Relaxed surfaces of CoAsSb (P21/c)

Miller indices refer to the conventional cell with roughly a = 6.2 Å, b = 6.1 Å, c = 6.2 Å, beta = 116.8°. A slab's termination, or an adsorbate's site, needn't be the most stable one. Unless it was free, the lattice is the bulk crystal's, which may come from another functional.

A (100) slab (8 As, 8 Co and 8 Sb atoms), relaxed in RPBE:
24
Lattice="6.1891 0 0 0 6.3056 0 0 0 23.8399" pbc="T T F"
Sb 3.952 1.618 7.222
Sb 5.332 4.77 7.222
Co 0.025 2.537 7.989
Co 3.07 5.69 7.989
As 0.892 0.358 8.159
As 2.203 3.511 8.159
As 3.998 0.112 9.951
As 5.286 3.265 9.951
Co 6.139 1.067 10.277
Co 3.145 4.22 10.277
Sb 2.266 1.905 11.072
Sb 0.829 5.058 11.072
Sb 5.36 1.248 12.768
Sb 3.923 4.4 12.768
Co 3.045 2.086 13.562
Co 0.05 5.239 13.562
As 0.903 3.041 13.888
As 2.191 6.193 13.888
As 3.986 2.795 15.681
As 5.297 5.947 15.681
Co 3.119 0.616 15.851
Co 6.164 3.768 15.851
Sb 0.857 1.535 16.618
Sb 2.237 4.688 16.618

A (100) slab with H added as an adsorbate (8 As, 8 Co, 1 H and 8 Sb atoms), relaxed in RPBE with the first 14 atoms held:
25
Lattice="6.1891 0 0 0 6.3056 0 0 0 23.8399" pbc="T T F"
Sb 3.952 1.618 5.972
Sb 5.332 4.77 5.972
Co 0.025 2.537 6.739
Co 3.07 5.69 6.739
As 0.892 0.358 6.909
As 2.203 3.511 6.909
As 3.998 0.112 8.701
As 5.286 3.265 8.701
Co 6.139 1.067 9.027
Co 3.145 4.22 9.027
Sb 2.266 1.905 9.822
Sb 0.829 5.058 9.822
Sb 5.36 1.248 11.518
Sb 3.923 4.4 11.518
Co 3.037 2.084 12.311
Co 0.05 5.24 12.298
As 0.893 3.043 12.648
As 2.197 6.182 12.647
As 3.964 2.857 14.393
As 5.306 6.004 14.402
Co 3.131 0.651 14.594
Co 6.133 3.874 14.667
Sb 0.903 1.586 15.295
Sb 2.269 4.724 15.43
H 5.721 4.138 16.086

A (100) slab with H added as an adsorbate (8 As, 8 Co, 1 H and 8 Sb atoms), relaxed in RPBE with the first 14 atoms held:
25
Lattice="6.1891 0 0 0 6.3056 0 0 0 23.8399" pbc="T T F"
Sb 3.952 1.618 5.972
Sb 5.332 4.77 5.972
Co 0.025 2.537 6.739
Co 3.07 5.69 6.739
As 0.892 0.358 6.909
As 2.203 3.511 6.909
As 3.998 0.112 8.701
As 5.286 3.265 8.701
Co 6.139 1.067 9.027
Co 3.145 4.22 9.027
Sb 2.266 1.905 9.822
Sb 0.829 5.058 9.822
Sb 5.36 1.248 11.518
Sb 3.923 4.4 11.518
Co 3.042 2.079 12.328
Co 0.052 5.236 12.297
As 0.915 3.067 12.612
As 2.197 6.183 12.63
As 5.271 5.888 14.402
As 3.983 2.737 14.486
Co 3.119 0.54 14.622
Co 6.157 3.708 14.596
Sb 0.835 1.43 15.4
Sb 2.21 4.616 15.377
H 0.46 1.294 17.092
